Relaxed structures from a DFT study of Au on C's site in C (Fd-3m)

They can include metastable forms and reference structures, such as a clean host or a free molecule. Learned potentials proposed many of the starting structures, and made any amorphous part.

A periodic cell (AuC255, net moment 3 μB), relaxed in r2SCAN:
256
Lattice="-7.1201 7.1201 7.1201 7.1201 -7.1201 7.1201 7.1201 7.1201 -7.1201" pbc="T T T"
C 6.226 6.228 -6.224
C 7.113 5.344 -5.339
C 5.338 7.12 -5.336
C 6.227 4.45 -4.449
C 4.45 6.23 -4.447
C 3.563 3.56 -3.559
C 7.116 3.56 -3.561
C 5.34 5.34 -3.56
C 3.565 7.126 -3.558
C 2.678 2.673 -2.667
C 4.452 4.45 -2.671
C 8.004 4.452 -2.673
C 2.682 6.242 -2.67
C 6.229 6.23 -2.672
C 4.452 8.012 -2.672
C 3.563 1.781 -1.779
C 7.116 1.779 -1.779
C 1.801 3.57 -1.769
C 5.341 3.554 -1.786
C 8.895 3.559 -1.781
C 3.566 5.344 -1.78
C 7.119 5.336 -1.786
C 1.784 7.126 -1.78
C 5.341 7.12 -1.783
C 3.559 8.901 -1.783
C 10.629 1.756 -1.729
C 2.675 0.893 -0.887
C 6.227 0.891 -0.89
C 4.452 2.669 -0.89
C 8.004 2.666 -0.887
C 6.229 4.437 -0.902
C 2.681 4.456 -0.884
C 0.895 6.242 -0.884
C 4.453 6.228 -0.895
C 2.667 8.014 -0.895
C 9.745 0.885 -0.845
C 0.934 2.675 -0.845
C -0.002 0.001 0.004
C 3.56 0.006 -0.004
C 7.113 0 0.004
C 10.669 -0.011 0.021
C 1.802 1.784 0.023
C 5.34 1.78 0
C 8.877 1.776 0.023
C 0.01 3.57 0.021
C 3.566 3.559 0.004
C 7.119 3.554 -0.004
C 1.784 5.345 0.005
C 5.344 5.318 -0.022
C -0.001 7.126 0.004
C 3.561 7.121 -0.004
C 1.757 8.904 -0.022
C 6.234 6.185 0.846
C 2.625 9.795 0.846
C 2.664 -0.878 0.884
C 6.226 -0.885 0.888
C 9.784 -0.896 0.902
C 0.892 0.893 0.896
C 4.45 0.892 0.89
C 7.997 0.89 0.903
C 11.567 0.887 0.898
C -0.888 2.673 0.898
C 2.682 2.67 0.903
C 6.229 2.667 0.89
C 9.787 2.666 0.896
C 4.453 4.444 0.888
C 8.015 4.438 0.884
C 0.895 4.456 0.902
C -0.891 6.242 0.903
C 2.672 6.233 0.893
C 0.884 8.014 0.888
C 4.451 8.012 0.875
C 0.878 11.576 0.884
C 5.363 7.069 1.73
C 3.509 8.923 1.73
C 3.549 -1.759 1.77
C 7.118 -1.776 1.781
C 10.68 -1.784 1.786
C 1.775 0.006 1.781
C 5.338 0.003 1.78
C 8.895 0 1.786
C 0 1.781 1.784
C 3.565 1.781 1.786
C 7.114 1.778 1.786
C 10.679 1.779 1.784
C -1.779 3.56 1.784
C 1.784 3.559 1.786
C 5.341 3.556 1.78
C 8.904 3.554 1.781
C -0.001 5.344 1.786
C 3.561 5.336 1.781
C 7.13 5.319 1.77
C -1.779 7.126 1.786
C 1.775 7.121 1.781
C -0.004 8.901 1.78
C -1.782 10.674 1.786
C 1.758 10.691 1.77
C 6.228 -2.655 2.672
C 9.795 -2.668 2.674
C 2.625 -2.626 2.665
C 0.877 -0.878 2.67
C 4.446 -0.882 2.667
C 8.012 -0.885 2.674
C -0.893 0.892 2.672
C 2.67 0.892 2.671
C 6.227 0.892 2.673
C 9.79 0.891 2.673
C -2.668 2.668 2.672
C 0.889 2.669 2.673
C 4.452 2.668 2.673
C 8.009 2.667 2.671
C -0.891 4.45 2.673
C 2.667 4.444 2.674
C 6.233 4.442 2.667
C -2.668 6.23 2.671
C 0.884 6.228 2.674
C 4.451 6.215 2.672
C -0.892 8.012 2.673
C 2.655 8.012 2.672
C -2.669 9.788 2.673
C 0.881 9.793 2.667
C 3.509 -3.51 3.537
C 7.17 -3.51 3.584
C 1.757 -1.758 3.556
C 5.34 -1.77 3.56
C 8.922 -1.758 3.564
C -0.006 0.006 3.559
C 3.559 0.003 3.559
C 7.12 0.003 3.562
C -1.781 1.78 3.56
C 1.779 1.78 3.56
C 5.34 1.78 3.56
C 8.9 1.78 3.56
C -3.555 3.554 3.559
C -0.006 3.554 3.562
C 3.559 3.556 3.562
C 7.12 3.556 3.559
C -1.781 5.34 3.56
C 1.757 5.318 3.564
C 5.34 5.33 3.56
C -3.557 7.12 3.559
C -0.004 7.12 3.562
C 3.509 7.069 3.584
C -1.781 8.9 3.56
C 1.77 8.9 3.56
C 4.451 -2.655 4.448
C 2.667 -0.885 4.447
C 0.889 0.891 4.448
C 4.452 0.892 4.448
C 8.009 0.892 4.45
C -0.893 2.668 4.448
C 2.67 2.667 4.45
C 6.227 2.668 4.448
C 9.79 2.669 4.448
C -2.67 4.45 4.448
C 8.012 4.444 4.447
C -4.445 6.228 4.447
C -0.893 6.23 4.45
C 6.228 6.215 4.448
C -2.669 8.012 4.448
C -0.892 9.788 4.448
C 2.655 9.788 4.448
C 8.054 -2.626 4.455
C 6.233 -0.882 4.453
C 0.877 4.437 4.45
C 4.446 4.442 4.453
C 2.625 6.185 4.455
C 0.881 8.007 4.453
C 6.439 -4.241 4.66
C 4.24 7.8 4.66
C 3.561 -1.776 5.339
C 1.784 0 5.334
C 5.341 0.003 5.341
C 0 1.779 5.337
C 3.565 1.778 5.335
C 7.114 1.781 5.335
C -1.782 3.56 5.337
C 1.775 3.554 5.34
C 5.338 3.556 5.341
C 8.895 3.559 5.334
C -3.56 5.344 5.334
C -0.007 5.336 5.34
C 7.118 5.336 5.339
C -5.336 7.121 5.339
C -1.782 7.126 5.335
C 7.17 -5.317 5.391
C 5.363 -3.51 5.391
C 7.13 -1.759 5.351
C 3.549 5.319 5.351
C 1.758 7.109 5.351
C 5.316 7.069 5.391
C 6.228 -6.228 6.245
C 4.451 -4.452 6.245
C 2.672 -2.673 6.227
C 0.895 -0.896 6.219
C 4.453 -0.885 6.233
C -0.888 0.887 6.222
C 2.682 0.89 6.218
C 6.229 0.892 6.23
C -2.674 2.673 6.222
C 0.892 2.666 6.225
C 4.45 2.667 6.23
C 7.997 2.67 6.218
C 2.664 4.438 6.236
C 6.226 4.444 6.233
C -4.457 4.456 6.219
C -0.894 4.452 6.225
C -2.67 6.242 6.218
C 0.878 6.224 6.236
C 6.234 -2.626 6.275
C 4.445 6.185 6.275
C 5.34 -5.34 7.13
C 3.561 -3.561 7.124
C 1.784 -1.785 7.115
C 5.344 -1.758 7.143
C 0.01 -0.011 7.099
C 3.566 0 7.116
C -1.781 1.78 7.111
C 1.802 1.776 7.098
C 5.34 1.78 7.12
C -3.571 3.57 7.099
C -0.002 3.559 7.116
C 3.56 3.554 7.124
C 7.113 3.559 7.116
C -5.345 5.345 7.115
C 1.775 5.335 7.125
C 5.335 5.318 7.143
C -1.785 5.362 7.098
C 4.453 -2.668 8.016
C 2.681 -0.896 8.004
C 0.934 0.885 7.966
C 4.452 0.891 8.01
C -0.892 2.668 7.995
C 2.675 2.666 8.008
C 6.227 2.669 8.01
C 0.887 4.447 8.013
C 4.45 4.437 8.023
C -2.676 4.494 7.966
C 0.05 1.756 8.85
C -1.804 3.61 8.85
C 3.566 -1.784 8.901
C 1.801 -0.011 8.89
C 3.563 1.779 8.9
C 1.784 3.559 8.901
C -0.681 0.68 9.581
C -2.88 2.879 9.581
C 2.682 -2.683 9.79
C 0.934 -0.935 9.785
C 2.678 0.887 9.787
C 0.904 2.668 9.792
C 1.802 -1.802 10.676
C 0.05 -0.051 10.657
Au -1.781 1.78 10.68
C 1.789 1.78 10.68
C 0.904 0.892 11.568
C 0.887 -0.887 13.347

A periodic cell (AuC255, charge -1, net moment 2 μB), relaxed in r2SCAN:
256
Lattice="-7.1201 7.1201 7.1201 7.1201 -7.1201 7.1201 7.1201 7.1201 -7.1201" pbc="T T T"
C 6.226 6.228 -6.224
C 7.114 5.344 -5.339
C 5.338 7.12 -5.336
C 9.75 4.488 -4.451
C 6.228 4.45 -4.449
C 4.45 6.23 -4.447
C 3.563 3.56 -3.559
C 7.116 3.56 -3.561
C 10.637 3.599 -3.58
C 5.34 5.34 -3.56
C 3.564 7.125 -3.558
C 2.677 2.672 -2.669
C 9.771 2.667 -2.662
C 4.452 4.45 -2.671
C 8.003 4.452 -2.673
C 2.681 6.241 -2.67
C 6.229 6.23 -2.673
C 4.452 8.012 -2.672
C 3.563 1.781 -1.78
C 7.114 1.779 -1.778
C 1.798 3.569 -1.772
C 5.341 3.554 -1.786
C 8.892 3.559 -1.779
C 3.565 5.344 -1.781
C 7.119 5.336 -1.788
C 1.783 7.126 -1.78
C 5.342 7.12 -1.784
C 3.559 8.902 -1.783
C 10.603 1.752 -1.703
C 2.675 0.893 -0.888
C 6.225 0.891 -0.888
C 13.343 0.892 -0.875
C 0.928 2.672 -0.851
C 4.451 2.67 -0.89
C 7.999 2.667 -0.883
C 11.562 2.667 -0.872
C 6.228 4.437 -0.904
C 9.791 4.447 -0.892
C 2.679 4.455 -0.885
C 0.894 6.239 -0.885
C 4.454 6.228 -0.896
C 2.668 8.013 -0.895
C 9.726 0.893 -0.826
C -0.004 0.003 0.004
C 3.56 0.005 -0.003
C 7.11 0 0.008
C 10.663 -0.008 0.027
C 1.8 1.784 0.02
C 5.338 1.78 0.001
C 8.863 1.775 0.037
C 12.456 1.781 0.01
C 0.008 3.569 0.018
C 3.565 3.561 0.004
C 7.117 3.555 -0.003
C 10.679 3.559 0.008
C 1.784 5.345 0.005
C 5.346 5.317 -0.025
C 0 7.126 0.004
C 3.563 7.123 -0.004
C 1.76 8.904 -0.02
C 6.235 6.188 0.841
C 2.665 -0.881 0.885
C 6.225 -0.887 0.889
C 9.782 -0.895 0.905
C 0.892 0.893 0.895
C 4.45 0.892 0.891
C 7.988 0.892 0.911
C 11.564 0.887 0.9
C -0.889 2.672 0.897
C 2.681 2.67 0.901
C 6.226 2.669 0.893
C 9.783 2.667 0.9
C 4.453 4.448 0.888
C 8.015 4.44 0.885
C 0.894 4.455 0.9
C -0.891 6.241 0.901
C 2.673 6.235 0.894
C 0.885 8.013 0.888
C 4.456 8.012 0.875
C 2.631 9.793 0.852
C 0.88 11.575 0.885
C 5.379 7.08 1.722
C 3.518 8.924 1.738
C 3.551 -1.764 1.771
C 7.117 -1.78 1.782
C 10.68 -1.784 1.788
C 1.776 0.005 1.78
C 5.337 0.002 1.781
C 8.892 0 1.79
C 0 1.781 1.783
C 3.565 1.782 1.785
C 7.109 1.779 1.791
C 10.677 1.779 1.786
C -1.779 3.56 1.784
C 1.784 3.561 1.785
C 5.34 3.56 1.781
C 8.903 3.555 1.783
C -0.001 5.344 1.786
C 3.563 5.343 1.784
C 7.131 5.323 1.769
C -1.778 7.125 1.785
C 1.776 7.123 1.783
C -0.003 8.902 1.78
C -1.781 10.674 1.786
C 1.762 10.689 1.772
C 6.228 -2.663 2.672
C 9.796 -2.668 2.673
C 0.879 -0.879 2.67
C 4.447 -0.885 2.668
C 8.01 -0.887 2.675
C -0.892 0.892 2.672
C 2.671 0.892 2.67
C 6.225 0.892 2.675
C 9.788 0.891 2.674
C -2.668 2.667 2.673
C 0.89 2.67 2.671
C 4.452 2.67 2.672
C 8.007 2.669 2.673
C -0.892 4.45 2.672
C 2.668 4.448 2.674
C 6.232 4.447 2.667
C -2.667 6.231 2.671
C 0.884 6.228 2.674
C 4.455 6.229 2.675
C -0.892 8.012 2.672
C 2.655 8.012 2.677
C -2.668 9.787 2.672
C 0.882 9.792 2.669
C 7.163 -3.52 3.581
C 1.759 -1.761 3.556
C 5.34 -1.776 3.56
C 8.92 -1.761 3.565
C -0.005 0.005 3.558
C 3.561 0.002 3.558
C 7.119 0.002 3.563
C -1.78 1.779 3.56
C 1.781 1.78 3.558
C 5.34 1.781 3.56
C 8.898 1.781 3.562
C -3.554 3.554 3.559
C -0.007 3.554 3.561
C 3.56 3.56 3.561
C 7.119 3.56 3.56
C -1.78 5.34 3.56
C 1.754 5.317 3.566
C 5.34 5.34 3.56
C -3.556 7.12 3.558
C -0.005 7.12 3.562
C 3.502 7.08 3.6
Au 5.34 8.811 3.561
C -1.78 8.899 3.56
C 1.769 8.901 3.564
C 4.451 -2.663 4.448
C 2.669 -0.887 4.445
C 0.891 0.891 4.446
C 4.454 0.892 4.445
C -0.892 2.667 4.447
C 2.672 2.669 4.447
C 6.228 2.67 4.448
C 9.79 2.67 4.449
C -2.669 4.45 4.448
C 0.876 4.437 4.448
C 8.012 4.448 4.447
C -4.444 6.228 4.446
C -0.893 6.23 4.45
C 6.225 6.229 4.445
C -2.669 8.012 4.448
C -0.893 9.787 4.448
C 8.049 -2.632 4.451
C 6.232 -0.885 4.453
C 8.009 0.892 4.45
C 4.447 4.447 4.453
C 2.621 6.188 4.456
C 0.879 8.008 4.456
C 6.415 -4.257 4.635
C 4.198 7.823 4.701
C 3.562 -1.779 5.338
C 7.128 -1.764 5.349
C 1.787 0 5.33
C 5.342 0.002 5.339
C 0.002 1.779 5.334
C 3.571 1.779 5.329
C 7.114 1.782 5.335
C -1.781 3.56 5.336
C 1.777 3.555 5.337
C 5.339 3.56 5.34
C 8.896 3.561 5.335
C -3.56 5.344 5.335
C -0.008 5.336 5.34
C 7.116 5.343 5.336
C -5.337 7.123 5.337
C -1.783 7.125 5.335
C 7.162 -5.316 5.382
C 5.36 -3.52 5.383
C 3.548 5.323 5.352
C 1.752 7.112 5.357
C 5.3 7.08 5.398
C 0.897 -0.895 6.215
C 4.455 -0.887 6.231
C -0.885 0.887 6.22
C 2.691 0.892 6.209
C 6.23 0.892 6.229
C -2.672 2.672 6.223
C 0.897 2.667 6.22
C 4.453 2.669 6.228
C 7.999 2.67 6.219
C 2.665 4.44 6.235
C 6.226 4.448 6.232
C -4.455 4.455 6.22
C -0.893 4.452 6.224
C -2.67 6.241 6.219
C 0.875 6.225 6.238
C 6.23 -2.632 6.27
C 4.444 6.188 6.279
C 1.785 -1.784 7.115
C 5.344 -1.761 7.14
C 0.016 -0.008 7.093
C 3.57 0 7.112
C -1.777 1.781 7.11
C 1.816 1.775 7.083
C 5.341 1.78 7.119
C -3.568 3.569 7.102
C 0 3.559 7.113
C 3.563 3.555 7.123
C 7.114 3.561 7.116
C -5.345 5.345 7.115
C 1.774 5.336 7.126
C 5.334 5.317 7.145
C -1.785 5.359 7.1
C 0.954 0.893 7.946
C 4.452 -2.668 8.017
C 2.684 -0.895 8.003
C 4.454 0.891 8.008
C -0.882 2.667 7.992
C 2.68 2.667 8.003
C 6.228 2.67 8.01
C 0.888 4.447 8.012
C 4.451 4.437 8.024
C -2.671 4.488 7.971
C 0.076 1.752 8.823
C 3.567 -1.784 8.9
C 1.807 -0.008 8.883
C 3.565 1.779 8.898
C -1.801 3.599 8.857
C 1.787 3.559 8.899
C -0.639 0.703 9.539
C -2.855 2.862 9.606
C 2.683 -2.683 9.792
C 0.938 -0.932 9.785
C 2.68 0.887 9.785
C 0.908 2.667 9.782
C 0.058 -0.04 10.641
C 1.805 -1.803 10.674
C 1.79 1.781 10.676
C 0.904 0.892 11.564
C 0.886 -0.885 13.347
